Relaxed point defects in La2MgO2Se2 (P-4m2)

Each is one defect in a periodic cell, named by the atoms that it adds and removes. Nearby atoms may have rearranged, and its site needn't be the most stable one. Unless it was free, the lattice is the bulk crystal's, which may come from another functional.

Ca in place of one La atom (CaLa31Mg16O32Se32, charge -1), relaxed in r2SCAN:
112
Lattice="8.1002 8.1002 -9.3285 8.1002 -8.1002 -9.3285 -8.1002 8.1002 -9.3285" pbc="T T T"
La 8.1 6.119 -24.549
O 6.068 6.07 -23.323
O 8.1 8.075 -23.291
O 6.049 10.125 -23.286
La 6.079 4.056 -22.093
La 10.121 4.056 -22.093
La 6.093 8.119 -22.099
Se 4.051 2.024 -20.286
Se 8.101 2.025 -20.294
Se 12.149 2.024 -20.287
Se 4.051 6.068 -20.285
Se 8.1 6.062 -20.273
Se 4.044 10.124 -20.268
Mg 8.101 0.007 -18.656
Mg 8.1 4.042 -18.656
Mg -0.001 8.09 -18.654
Mg 4.048 8.094 -18.656
Mg 8.101 8.091 -18.654
Mg 0.001 12.16 -18.654
Mg -0.001 0.031 -18.612
Mg 4.049 -0.001 -18.645
Mg 12.153 0 -18.644
Mg -0.001 4.018 -18.613
Mg 4.049 4.049 -18.645
Se 2.043 -0.002 -17.02
Se 6.087 0.004 -17.023
Se 10.114 0.003 -17.022
Se 14.158 -0.002 -17.019
Se 6.087 4.045 -17.022
Se 10.114 4.046 -17.023
Se 2.043 4.052 -17.021
Se 2.027 8.101 -17.026
Se 6.075 8.097 -17.02
Se 2.027 12.15 -17.023
La 4.046 -2.02 -15.228
La 8.1 -2.023 -15.219
La 12.155 -2.02 -15.228
La 4.003 2.024 -15.22
La 8.1 2.025 -15.218
La 12.198 2.025 -15.22
La 0 6.031 -15.22
La 4.046 6.07 -15.228
La 8.1 6.073 -15.22
La 0 10.125 -15.227
La 4.05 10.125 -15.222
Ca 0 2.026 -15.083
O 8.1 -4.051 -13.987
O 2.032 -2.031 -13.995
O 6.077 -2.025 -13.988
O 10.123 -2.025 -13.988
O 4.055 -0.009 -13.992
O 8.1 -0.001 -13.988
O 12.145 -0.009 -13.992
O 2.05 2.024 -13.957
O 6.071 2.025 -13.992
O 10.129 2.025 -13.991
O 0 4.074 -13.964
O 4.056 4.058 -13.993
O 8.1 4.05 -13.988
O -2.033 6.081 -13.996
O 2.032 6.08 -13.994
O 6.077 6.075 -13.989
O 10.123 6.075 -13.989
O 0 8.096 -13.996
O 4.052 8.102 -13.991
O -2.024 10.125 -13.996
O 2.024 10.125 -13.996
O 0 12.154 -13.997
La 6.073 -4.047 -12.755
La 10.128 -4.047 -12.757
La 2.004 0.017 -12.769
La 6.068 0.006 -12.762
La 10.131 0.006 -12.761
La -2.007 4.031 -12.773
La 2.007 4.029 -12.771
La 6.069 4.043 -12.762
La 10.131 4.044 -12.761
La -2.021 8.094 -12.764
La 2.02 8.094 -12.764
La 6.073 8.096 -12.755
Se 8.099 -6.077 -10.96
Se 4.05 -2.032 -10.956
Se 8.1 2.025 -10.95
Se -4.049 6.08 -10.955
Se 4.05 6.081 -10.955
Se 8.1 -2.044 -10.946
Se 0 2.024 -10.928
Se 4.057 2.024 -10.942
Se 0 6.088 -10.946
Se 8.099 6.093 -10.945
Mg 4.051 -4.051 -9.317
Mg 4.052 -0.005 -9.328
Mg -4.054 4.054 -9.327
Mg 0.001 4.059 -9.326
Mg 4.053 4.054 -9.328
Se 6.056 -4.048 -7.692
Se 2.026 -0.002 -7.69
Se 6.073 0 -7.696
Se -2.025 4.053 -7.692
Se 2.026 4.053 -7.691
Se 6.074 4.051 -7.697
La 4.054 -2.03 -5.899
La 0 2.025 -5.889
La 4.051 2.025 -5.895
O 4.044 -4.041 -4.665
O 0 0.001 -4.659
O 4.048 0.002 -4.663
O -2.024 2.025 -4.658
O 2.024 2.025 -4.658
O -4.048 4.048 -4.663
O 4.049 4.048 -4.664
La 2.026 -0.004 -3.427

P in place of one Se atom (La16Mg8O16PSe15, atomic moments summing to 0.4 μB), relaxed in r2SCAN:
56
Lattice="-8.1002 -8.1002 0 8.1002 -8.1002 0 0 -8.1002 9.3285" pbc="T T T"
Mg -4.021 -8.114 0.003
Mg -4.021 -4.038 0.002
Se -2.033 -12.153 1.611
Se 2.04 -12.156 1.615
Se -6.061 -8.098 1.616
Se 2.022 -8.106 1.637
Se 6.067 -8.102 1.61
Se 2.022 -4.046 1.636
Se -2.023 -8.113 1.655
Se -2.024 -4.045 1.654
La 0.001 -18.241 3.406
La -4.048 -14.177 3.422
La 0.001 -14.178 3.409
La 4.047 -14.176 3.434
La -4.048 -10.127 3.425
La 0.001 -10.113 3.406
La 4.052 -10.127 3.424
La 0.001 -6.076 3.434
O 0.002 -16.213 4.628
O -2.022 -14.177 4.631
O 0.002 -12.142 4.627
O 4.043 -16.204 4.665
O -6.069 -14.177 4.671
O 2.014 -14.177 4.663
O 6.069 -14.177 4.675
O -4.046 -12.151 4.659
O 4.043 -12.15 4.667
O -6.077 -10.135 4.653
O -2.021 -10.117 4.652
O 2.023 -10.118 4.654
O 6.079 -10.137 4.652
O 0.003 -8.099 4.665
O 4.053 -8.102 4.659
O 0.002 -4.054 4.665
La -2.007 -16.202 5.876
La 2.007 -16.217 5.876
La -2.007 -12.152 5.877
La -6.071 -12.148 5.891
La 2.006 -12.137 5.876
La 6.074 -12.145 5.893
La -2.027 -8.109 5.892
La 2.029 -8.104 5.893
Se 0.003 -22.276 7.701
Se -4.05 -18.224 7.688
Se 0.002 -18.239 7.688
Se 4.05 -18.226 7.688
Se -3.93 -14.177 7.711
P -0.067 -14.177 7.738
Se 3.924 -14.174 7.711
Se 0.004 -10.116 7.687
Mg 0.003 -20.246 9.323
Mg -0.01 -16.184 9.319
Mg 4.026 -16.213 9.327
Mg -0.01 -12.17 9.319
Mg 4.027 -12.138 9.327
Mg 0.003 -8.108 9.321

P in place of one Se atom (La32Mg16O32PSe31, charge -1), relaxed in r2SCAN:
112
Lattice="8.1002 8.1002 -9.3285 8.1002 -8.1002 -9.3285 -8.1002 8.1002 -9.3285" pbc="T T T"
La 8.1 6.078 -24.556
O 8.101 8.096 -23.363
O 6.069 10.125 -23.364
O 4.051 4.052 -23.314
O 6.082 6.077 -23.315
O 10.118 6.076 -23.314
O 4.049 8.106 -23.314
O 4.049 12.144 -23.313
La 6.082 4.059 -22.083
La 10.117 4.058 -22.082
La 6.111 8.139 -22.064
Se 4.059 2.023 -20.281
Se 8.101 2.024 -20.28
Se 12.143 2.023 -20.28
Se 4.055 6.074 -20.285
Se 8.101 6.054 -20.282
Se 4.014 10.125 -20.289
Mg 4.06 4.055 -18.659
Mg 8.102 4.06 -18.66
Mg 12.143 4.055 -18.658
Mg 0.003 8.104 -18.653
Mg 4.069 8.106 -18.654
Mg 0.002 12.141 -18.653
Se 2.03 -0.004 -17.044
Se 6.076 -0.005 -17.022
Se 10.125 -0.004 -17.021
Se 14.173 -0.006 -17.045
Se 2.031 4.051 -17.046
Se 6.078 4.055 -17.022
Se 10.127 4.053 -17.022
Se 2.03 8.102 -17.027
Se 6.079 8.102 -17.02
Se 2.029 12.143 -17.027
La 4.038 -2.018 -15.211
La 8.1 -2.031 -15.239
La 12.162 -2.017 -15.211
La 0.002 2.025 -15.24
La 4.05 2.025 -15.226
La 8.1 2.025 -15.225
La 12.151 2.025 -15.226
La 0 6.071 -15.228
La 4.038 6.067 -15.211
La 8.1 6.081 -15.239
La 0 10.125 -15.221
La 4.048 10.124 -15.22
O 4.049 -4.049 -13.985
O 6.075 -2.027 -13.994
O 10.125 -2.027 -13.994
O 4.051 0.005 -13.985
O 8.1 -0.003 -13.997
O 2.032 2.025 -14.034
O 6.08 2.025 -13.992
O 10.12 2.025 -13.992
O 4.051 4.044 -13.986
O 0 4.053 -14.035
O 8.1 4.052 -13.998
O -2.018 6.073 -13.986
O 2.017 6.073 -13.986
O 6.075 6.076 -13.994
O -4.049 8.098 -13.985
O 0 8.101 -13.997
O 4.049 8.097 -13.985
O -2.021 10.125 -13.986
O 2.021 10.125 -13.987
O 0 12.148 -13.996
La 6.075 -4.05 -12.763
La 10.125 -4.05 -12.763
La 6.07 -0.001 -12.76
La 10.129 -0.001 -12.76
La 6.071 4.05 -12.76
La 10.129 4.05 -12.76
La -2.017 8.09 -12.754
La 2.016 8.09 -12.754
La 6.075 8.098 -12.763
La 1.988 0.038 -12.734
La -1.988 4.01 -12.734
La 1.988 4.011 -12.735
P 0 2.024 -11.094
Se 8.102 -6.077 -10.953
Se 4.045 -2.026 -10.957
Se 8.101 -2.019 -10.959
Se 4.087 2.024 -10.961
Se 8.102 2.021 -10.96
Se -4.045 6.074 -10.957
Se 0 6.095 -10.954
Se 4.046 6.074 -10.957
Se 8.101 6.065 -10.958
Mg 0 0.158 -9.428
Mg 0 3.891 -9.427
Mg 8.101 -4.043 -9.332
Mg 4.033 0.007 -9.326
Mg -4.031 4.043 -9.325
Mg 4.033 4.042 -9.325
Mg -4.042 8.092 -9.329
Mg 0.001 8.088 -9.331
Mg 4.043 8.092 -9.329
Mg 8.101 8.089 -9.332
Se 6.073 -4.047 -7.718
Se 2.023 0.002 -7.692
Se 6.076 0.006 -7.7
Se -2.021 4.047 -7.692
Se 2.023 4.047 -7.691
Se 6.075 4.038 -7.699
La 4.063 -2.034 -5.882
La 0 2.025 -5.909
La 4.053 2.025 -5.892
O 2.025 -2.024 -4.665
O 0 0 -4.666
O -2.026 2.024 -4.662
O 2.025 2.025 -4.663
O 0 4.049 -4.666
La 2.024 -0.002 -3.435

P in place of one Se atom (La32Mg16O32PSe31, charge +1), relaxed in r2SCAN:
112
Lattice="8.1002 8.1002 -9.3285 8.1002 -8.1002 -9.3285 -8.1002 8.1002 -9.3285" pbc="T T T"
La 8.124 6.057 -24.573
O 6.094 6.048 -23.354
O 4.057 8.09 -23.297
La 6.095 4.039 -22.095
La 10.134 4.039 -22.063
La 6.112 8.056 -22.131
Se 4.078 2.025 -20.284
Se 8.113 2.025 -20.271
Se 12.153 2.025 -20.255
Se 4.082 6.071 -20.278
Se 8.104 6.065 -20.272
Se 4.934 10.125 -19.911
Mg 0.02 0.007 -18.629
Mg 4.076 0.023 -18.63
Mg 8.112 0.01 -18.629
Mg 12.155 0.005 -18.627
Mg 0.02 4.043 -18.629
Mg 4.076 4.027 -18.63
Mg 8.112 4.039 -18.629
Mg 7.984 8.042 -18.589
Mg 0.032 8.081 -18.64
Mg 0.032 12.169 -18.639
Mg 4.179 7.926 -18.527
Se 2.053 0.001 -16.998
Se 6.09 0.011 -16.986
Se 10.131 0.01 -16.987
Se 14.189 -0.003 -17.007
Se 6.09 4.039 -16.986
Se 10.131 4.04 -16.986
Se 2.053 4.053 -16.998
Se 2.082 8.11 -17.04
Se 2.081 12.141 -17.039
Se 6.085 8.021 -16.843
La 4.075 -2.026 -15.181
La 8.104 -2.031 -15.195
La 12.158 -2.037 -15.234
La 0.016 2.025 -15.221
La 4.06 2.025 -15.175
La 8.117 2.025 -15.174
La 12.162 2.025 -15.209
La 0.023 6.094 -15.245
La 4.076 6.076 -15.18
La 8.103 6.081 -15.194
La 0.02 10.125 -15.228
La 4.069 10.125 -15.183
O 8.117 -4.051 -13.953
O 2.035 -2.034 -13.981
O 10.142 -2.035 -13.978
O 0.029 -0.015 -13.999
O 8.12 -0.002 -13.952
O -2.014 2.025 -14.001
O -4.044 4.06 -13.968
O 0.029 4.065 -13.999
O 8.118 4.051 -13.951
O -2.006 6.103 -14.025
O 2.035 6.084 -13.981
O -4.039 8.105 -13.992
O 0.02 8.107 -13.999
O -2.01 10.125 -14.003
O 2.036 10.125 -13.979
O -4.039 12.146 -13.992
O 0.02 12.143 -14
O 4.061 -4.05 -13.948
O 6.091 -2.012 -13.933
O 4.059 0.001 -13.946
O 2.015 2.025 -13.921
O 6.089 2.025 -13.933
O 10.161 2.025 -13.908
O 4.059 4.049 -13.946
O 6.09 6.061 -13.931
O 4.062 8.1 -13.947
La 10.13 -0.052 -12.762
La 2.038 -0.045 -12.759
La -1.987 4.095 -12.802
La 2.038 4.094 -12.759
La 10.129 4.101 -12.762
La -2.005 8.112 -12.766
La 6.089 -4.057 -12.717
La 10.142 -4.065 -12.739
La 6.092 -0.01 -12.715
La 6.089 4.059 -12.713
La 2.034 8.111 -12.734
La 6.09 8.106 -12.717
Se 8.123 -6.075 -10.931
Se 4.058 -2.031 -10.935
Se 8.126 -2.033 -10.936
Se 3.913 2.025 -10.912
Se 8.245 2.024 -10.916
Se -4.018 6.079 -10.949
Se 0.004 6.084 -10.943
Se 4.057 6.08 -10.934
Se 8.126 6.083 -10.934
P -0.772 2.024 -10.662
Mg 4.055 -4.055 -9.299
Mg 4.018 -0.02 -9.304
Mg -0.116 4.107 -9.26
Mg 4.018 4.069 -9.304
Mg -3.921 4.224 -9.198
Se 6.089 -4.047 -7.678
Se 1.982 0.001 -7.699
Se 6.082 0.011 -7.714
Se 1.982 4.049 -7.699
Se 6.082 4.039 -7.714
Se -2.016 4.129 -7.514
La 4.058 -2.013 -5.905
La 0.01 2.025 -5.867
La 4.057 2.025 -5.9
O 2.04 2.025 -4.651
O 2.041 -2.016 -4.649
O 0.017 0.001 -4.625
O -2.009 2.025 -4.622
La 2.042 0.014 -3.41

Si in place of one Se atom (La16Mg8O16Se15Si, charge -2), loosely relaxed in r2SCAN:
56
Lattice="-8.1002 -8.1002 0 8.1002 -8.1002 0 0 -8.1002 9.3285" pbc="T T T"
Mg -4.03 -8.103 -0.001
Mg 4.025 -8.099 0
Mg 4.027 -4.054 0.002
Mg -4.031 -4.049 0
Se -2.027 -12.167 1.625
Se 2.029 -12.161 1.623
Se -6.069 -8.089 1.621
Se 6.07 -8.086 1.622
Se -2.037 -8.122 1.651
Se 2.043 -8.123 1.656
Se -2.038 -4.025 1.651
Se 2.041 -4.028 1.655
La 0.001 -18.24 3.412
La -4.071 -14.177 3.438
La 0.001 -14.179 3.436
La 4.071 -14.177 3.437
La 0 -10.111 3.414
La -0.003 -6.079 3.409
La -4.049 -10.124 3.47
La 4.052 -10.127 3.471
O -0.001 -16.225 4.59
O -2.048 -14.176 4.592
O 2.048 -14.176 4.595
O -0.001 -12.13 4.588
O 0 -4.062 4.648
O -2.014 -18.23 4.676
O 2.012 -18.232 4.675
O -4.055 -16.198 4.688
O 4.054 -16.194 4.689
O -4.055 -12.156 4.688
O 4.056 -12.159 4.688
O -2.016 -10.125 4.675
O 2.012 -10.122 4.673
O -0.001 -8.092 4.65
O -2.01 -6.077 4.67
O 2.006 -6.076 4.667
La 1.967 -16.151 5.927
La -1.974 -16.147 5.927
La -1.974 -12.209 5.929
La 1.967 -12.206 5.927
La -6.084 -12.147 5.902
La 6.081 -12.146 5.902
La -2.02 -8.109 5.9
La 2.016 -8.108 5.9
Si 0.001 -14.179 7.517
Se -0.002 -22.278 7.7
Se -0.001 -18.295 7.69
Se -4.052 -18.229 7.693
Se 4.045 -18.226 7.692
Se -4.129 -14.176 7.707
Se 4.126 -14.176 7.702
Se -0.002 -10.054 7.69
Mg 0 -16.056 9.226
Mg -0.002 -12.298 9.224
Mg -0.002 -24.294 9.326
Mg -0.002 -20.259 9.323

Si in place of one Se atom (La16Mg8O16Se15Si), loosely relaxed in r2SCAN:
56
Lattice="-8.1002 -8.1002 0 8.1002 -8.1002 0 0 -8.1002 9.3285" pbc="T T T"
Mg -0.076 -8.143 0.015
Mg -3.916 -3.959 0.05
Mg -0.073 -4.01 0.013
Mg -3.915 -8.196 0.052
Se -2.023 -12.159 1.577
Se 2.083 -12.183 1.58
Se -6.015 -8.071 1.581
Se 2.015 -8.131 1.629
Se 6.077 -8.1 1.577
Se 2.015 -4.018 1.63
Se -2.027 -8.18 1.773
Se -2.027 -3.968 1.768
La -0.008 -18.236 3.379
La -4.072 -14.176 3.399
La -0.016 -14.177 3.39
La 4.025 -14.175 3.446
La -4.066 -10.125 3.427
La -0.009 -10.119 3.379
La 4.033 -10.13 3.428
La -0.003 -6.075 3.407
O 0.003 -16.214 4.583
O -2.051 -14.177 4.562
O 0.003 -12.14 4.584
O 6.072 -10.152 4.633
O -2.028 -10.102 4.636
O 0 -8.099 4.643
O -0.001 -4.053 4.644
O 2.003 -18.221 4.656
O 4.014 -16.202 4.686
O -6.077 -14.177 4.682
O 1.99 -14.177 4.674
O 6.065 -14.176 4.672
O -4.074 -12.155 4.66
O 4.013 -12.151 4.689
O 2.002 -10.133 4.657
O 4.025 -8.098 4.657
La -2.003 -16.219 5.832
La -2.002 -12.136 5.835
La 1.969 -16.208 5.882
La -6.105 -12.123 5.861
La 1.968 -12.147 5.886
La 6.066 -12.145 5.879
La -2.035 -8.107 5.878
La 1.997 -8.13 5.863
Se 0.113 -22.278 7.684
Se -0.001 -18.285 7.671
Se -4.054 -18.212 7.671
Se 4.046 -18.242 7.671
Se 3.9 -14.176 7.705
Se 0.002 -10.067 7.669
Si -0.582 -14.178 7.839
Se -3.182 -14.179 7.956
Mg 0.032 -20.263 9.307
Mg -8.067 -16.192 9.309
Mg 4.013 -16.216 9.317
Mg 4.013 -12.137 9.318

Si in place of one Se atom (La16Mg8O16Se15Si, charge +2), loosely relaxed in r2SCAN:
56
Lattice="-8.1002 -8.1002 0 8.1002 -8.1002 0 0 -8.1002 9.3285" pbc="T T T"
Mg 0 -12.212 0.002
Mg -4.049 -12.057 0.063
Mg 4.054 -8.192 0.06
Se -1.938 -8.078 1.503
Se -1.939 -4.075 1.504
Se -2.006 -12.17 1.648
Se 2.049 -12.204 1.637
Se 6.097 -8.086 1.644
Se -6.057 -8.046 1.64
Se 2.067 -8.144 1.694
Se 2.061 -4.004 1.697
La 4.218 -14.177 3.239
La -0.016 -18.264 3.358
La -4.018 -14.179 3.408
La -4.08 -10.118 3.368
La -0.019 -10.089 3.354
La 4.02 -10.137 3.367
La 0.03 -6.076 3.352
La -0.057 -14.177 3.553
O 0.005 -16.269 4.619
O 3.927 -16.072 4.605
O 3.927 -12.282 4.606
O -4.024 -12.146 4.64
O 0.004 -12.083 4.618
O -6.076 -10.202 4.599
O 6.027 -10.189 4.612
O -2.074 -10.064 4.613
O 2.023 -10.051 4.596
O -0.026 -8.076 4.623
O 4.076 -8.11 4.641
O -2.039 -6.076 4.581
O 2.039 -6.077 4.615
O -0.025 -4.077 4.626
O -1.988 -14.177 4.726
La 6.054 -12.169 5.832
La -2.046 -8.084 5.831
La -2.054 -16.291 5.851
La -6.091 -12.197 5.859
La -2.055 -12.062 5.85
La 2.009 -8.057 5.858
La 1.997 -16.457 5.959
La 1.996 -11.896 5.957
O 1.144 -14.177 6.052
Se -0.113 -22.275 7.646
Se -0.039 -18.334 7.638
Se -0.04 -10.018 7.636
Se -4.043 -18.228 7.674
Se 4.058 -18.222 7.672
Se -3.936 -14.175 7.653
Si 1.089 -14.175 7.778
Se 3.627 -14.173 7.897
Mg 0.188 -12.013 9.249
Mg 0 -24.24 9.327
Mg 0.19 -16.338 9.25
Mg -4.042 -16.188 9.289
Mg -4.039 -12.161 9.287

Si in place of one Se atom (La16Mg8O16Se15Si, charge +4), loosely relaxed in r2SCAN:
56
Lattice="-8.1002 -8.1002 0 8.1002 -8.1002 0 0 -8.1002 9.3285" pbc="T T T"
Mg -4.022 -11.938 0.018
Mg 0.129 -3.902 0.043
Se 1.89 -7.799 1.249
Se 2.026 -12.068 1.544
Se -2.09 -8.132 1.502
Se -1.99 -4.086 1.539
Se -2.001 -12.18 1.581
Se -6.178 -8.064 1.625
Se 6.089 -8.125 1.628
Se 2.131 -3.904 1.713
La -0.021 -18.389 3.225
La -0.001 -14.017 3.245
La -0.062 -10.115 3.307
La -0.076 -6.105 3.302
La -4.023 -14.169 3.379
La 3.975 -14.223 3.403
La -4.094 -10.092 3.387
La 4.081 -10.147 3.364
O 2.015 -10.102 4.501
O -0.034 -8.112 4.523
O 2.011 -6.101 4.521
O -0.045 -4.092 4.518
O -1.933 -18.123 4.596
O 1.857 -18.141 4.603
O -4.043 -12.165 4.612
O 4.011 -12.158 4.594
O -0.029 -12.121 4.558
O -2.051 -10.135 4.583
O 4.045 -8.109 4.605
O -2.093 -6.099 4.597
O 4.016 -16.199 4.681
O -1.844 -14.329 4.695
O 1.821 -14.309 4.692
La -6.127 -12.204 5.779
La 6.076 -12.169 5.788
La -2.053 -12.116 5.813
La 1.984 -12.069 5.762
La -2.002 -8.132 5.81
La 1.955 -8.092 5.791
La 2.098 -16.309 5.992
La -2.232 -16.247 5.961
Se -0.079 -18.517 7.492
Se -0.116 -22.387 7.584
Se -4.132 -18.19 7.585
Se 4.051 -18.226 7.612
Se -4.019 -14.175 7.607
Se -0.018 -10.207 7.587
O 0.525 -15.386 7.732
Se 3.65 -14.123 7.856
Si 1.326 -14.304 8.719
Mg -0.223 -16.649 9.105
Mg -0.008 -20.401 9.223
Mg -4.04 -12.166 9.248
Mg -0.034 -8.159 9.243
Mg 4.175 -16.313 9.284
Mg -4.176 -16.175 9.275

Si in place of one Se atom (La16Mg8O16Se15Si, charge +1, atomic moments summing to 0.4 μB), loosely relaxed in r2SCAN:
56
Lattice="-8.1002 -8.1002 0 8.1002 -8.1002 0 0 -8.1002 9.3285" pbc="T T T"
Mg -0.114 -8.316 0.009
Mg -0.114 -3.836 0.006
Mg 4.124 -12.014 0.068
Mg -3.976 -8.237 0.071
Se -2.013 -12.172 1.597
Se 2.052 -12.178 1.603
Se -6.048 -8.082 1.606
Se 1.99 -8.125 1.571
Se 6.086 -8.092 1.599
Se 1.987 -4.03 1.57
Se -2.04 -3.959 1.747
Se -2.04 -8.188 1.751
La 0.008 -18.222 3.392
La -4.026 -14.177 3.413
La 0.003 -14.178 3.433
La 4.034 -14.177 3.426
La -4.049 -10.134 3.402
La 0.008 -10.132 3.391
La 4.05 -10.121 3.4
La 0.015 -6.076 3.372
O -6.054 -14.177 4.648
O -4.048 -12.158 4.649
O -6.071 -10.13 4.637
O -2.017 -10.106 4.628
O 2.029 -10.124 4.636
O 6.082 -10.148 4.626
O 0.018 -8.098 4.619
O 4.052 -8.097 4.648
O -2.021 -6.076 4.637
O 0.017 -4.056 4.62
O 0.018 -16.206 4.66
O -2.013 -14.177 4.664
O 2.007 -14.176 4.71
O 0.018 -12.148 4.659
O 4.036 -12.145 4.656
O -4.064 -8.108 4.656
La -2.015 -16.264 5.847
La -6.089 -12.137 5.844
La -2.013 -12.091 5.847
La 2.011 -8.117 5.844
La 2.043 -16.238 5.871
La 6.089 -12.162 5.857
La 2.043 -12.113 5.872
La -2.011 -8.091 5.857
Se 0.022 -18.315 7.629
Se 0.02 -10.034 7.631
Se 0.128 -22.276 7.658
Se -4.042 -18.221 7.668
Se 4.057 -18.228 7.667
Se 3.936 -14.176 7.683
Se -3.379 -14.177 7.962
Si -0.9 -14.177 8.105
Mg 0.026 -20.29 9.304
Mg -8.075 -16.162 9.307
Mg 4.037 -16.198 9.31
Mg 4.035 -12.153 9.309

Si in place of one Se atom (La16Mg8O16Se15Si, charge +3, atomic moments summing to 0.4 μB), loosely relaxed in r2SCAN:
56
Lattice="-8.1002 -8.1002 0 8.1002 -8.1002 0 0 -8.1002 9.3285" pbc="T T T"
Mg -4.046 -11.999 0.06
Mg 0.096 -8.321 0.075
Mg 4.055 -8.246 0.056
Mg 0.096 -3.833 0.078
Se 2.055 -12.202 1.608
Se -1.996 -12.139 1.607
Se -1.989 -8.107 1.555
Se 6.102 -8.12 1.604
Se -6.05 -8.045 1.617
Se -1.987 -4.057 1.558
Se 2.065 -8.167 1.693
Se 2.063 -3.984 1.699
La 4.237 -14.177 3.208
La -0.127 -14.177 3.345
La 0.002 -18.246 3.365
La -4.048 -14.177 3.365
La -4.071 -10.112 3.373
La 0.002 -10.108 3.366
La 4.029 -10.141 3.37
La 0.037 -6.078 3.369
O 0.056 -16.19 4.559
O 3.922 -16.049 4.609
O -2.007 -14.177 4.617
O 3.921 -12.303 4.608
O 0.058 -12.164 4.559
O -4.024 -12.145 4.616
O -6.071 -10.173 4.615
O 6.05 -10.168 4.605
O -2.05 -10.085 4.607
O 2.03 -10.079 4.615
O -0.008 -8.09 4.633
O 4.076 -8.108 4.614
O -2.028 -6.077 4.579
O 2.044 -6.077 4.617
O -0.008 -4.065 4.631
La -2.032 -16.241 5.804
La 6.07 -12.159 5.816
La -2.031 -12.113 5.804
La -2.03 -8.094 5.818
La 2.005 -16.415 5.92
La -6.067 -12.191 5.856
La 2.005 -11.936 5.922
La 2.034 -8.062 5.857
O 0.908 -14.176 6.403
Se -0.101 -22.276 7.636
Se -4.037 -18.229 7.632
Se -0.025 -18.239 7.622
Se 4.066 -18.218 7.63
Se -3.883 -14.172 7.637
Se -0.027 -10.116 7.629
Se 3.605 -14.169 7.938
Si 1.143 -14.176 8.038
Mg 0.019 -20.277 9.292
Mg -8.082 -16.173 9.293
Mg -4.043 -16.194 9.262
Mg -4.038 -12.151 9.261

Si in place of one Se atom (La32Mg16O32Se31Si, charge -1, atomic moments summing to 0.4 μB), loosely relaxed in r2SCAN:
112
Lattice="8.1002 8.1002 -9.3285 8.1002 -8.1002 -9.3285 -8.1002 8.1002 -9.3285" pbc="T T T"
La 8.1 6.057 -24.575
O 8.1 8.074 -23.386
O 6.067 10.125 -23.36
O 4.05 4.048 -23.309
O 12.15 4.047 -23.308
O 6.081 6.063 -23.33
O 10.118 6.063 -23.33
O 4.051 8.1 -23.312
La 6.088 4.053 -22.083
La 10.112 4.053 -22.082
La 6.12 8.11 -22.086
Se 4.058 2.025 -20.282
Se 8.099 2.025 -20.293
Se 12.144 2.025 -20.28
Se 8.1 6.002 -20.29
Se 4.064 6.078 -20.285
Se 4.106 10.125 -20.281
Mg 0.001 0 -18.654
Mg 8.1 0.019 -18.653
Mg 8.101 4.03 -18.653
Mg 0.002 4.05 -18.655
Mg 4.067 4.055 -18.655
Mg 12.135 4.056 -18.654
Mg 0.001 8.1 -18.652
Mg 0.001 12.15 -18.652
Mg 4.089 8.097 -18.647
Se 2.033 -0.005 -17.04
Se 6.079 0.019 -17.007
Se 10.121 0.022 -17.007
Se 14.169 0 -17.041
Se 6.081 4.031 -17.008
Se 10.121 4.03 -17.007
Se 2.034 4.055 -17.04
Se 2.033 8.099 -17.04
Se 6.061 8.058 -16.977
Se 2.033 12.15 -17.04
La 4.049 -2.024 -15.211
La 8.101 -2.026 -15.221
La 12.152 -2.023 -15.215
La 0 2.026 -15.229
La 4.049 2.025 -15.215
La 8.1 2.025 -15.199
La 12.15 2.025 -15.216
La 0 6.092 -15.246
La 4.049 6.074 -15.214
La 8.103 6.078 -15.22
La 0 10.124 -15.234
La 4.054 10.126 -15.227
O 0 4.077 -14.057
O 6.077 -2.024 -13.975
O 10.125 -2.024 -13.976
O 4.049 0 -13.981
O 8.101 -0.002 -13.979
O 2.032 2.025 -14.029
O 6.075 2.025 -13.973
O 10.126 2.025 -13.973
O -4.049 4.051 -13.984
O 4.05 4.051 -13.983
O 8.101 4.052 -13.979
O -2.019 6.087 -14.001
O 2.018 6.087 -14.001
O 6.077 6.074 -13.977
O -4.049 8.104 -13.982
O 0 8.111 -14.006
O 4.049 8.104 -13.981
O -2.026 10.125 -13.999
O 2.025 10.125 -13.997
O 0 12.139 -14.007
La 6.073 -4.054 -12.759
La 10.127 -4.052 -12.76
La 1.979 0.008 -12.757
La 6.065 -0.002 -12.753
La 10.136 -0.002 -12.754
La -1.98 4.04 -12.757
La 1.98 4.041 -12.757
La 6.064 4.052 -12.754
La 10.136 4.052 -12.754
La -2.013 8.098 -12.755
La 2.012 8.097 -12.753
La 6.071 8.102 -12.76
Se 8.101 -6.076 -10.954
Se 4.038 -2.022 -10.957
Si 0 2.024 -11.012
Se 3.993 2.024 -10.954
Se -4.035 6.071 -10.956
Se -0.001 6.148 -10.961
Se 4.038 6.072 -10.957
Se 8.101 -2.026 -10.949
Se 8.104 2.025 -10.946
Se 8.1 6.076 -10.949
Mg 0 0.03 -9.352
Mg 0 4.02 -9.353
Mg 4.013 -0.003 -9.32
Mg -4.011 4.052 -9.319
Mg 4.013 4.052 -9.32
Mg -4.034 8.096 -9.327
Mg 4.034 8.095 -9.326
Se 6.07 -4.048 -7.712
Se 2.039 -0.041 -7.65
Se 6.068 0.002 -7.712
Se 6.069 4.049 -7.711
Se 2.039 4.09 -7.651
Se -2.038 4.092 -7.649
La 4.052 -2.026 -5.886
La 0 2.025 -5.921
La 4.045 2.027 -5.897
O 0 0.004 -4.658
O -2.021 2.025 -4.661
O 2.02 2.026 -4.661
O 0 4.047 -4.661
O 2.025 -2.026 -4.647
La 2.029 0.002 -3.431
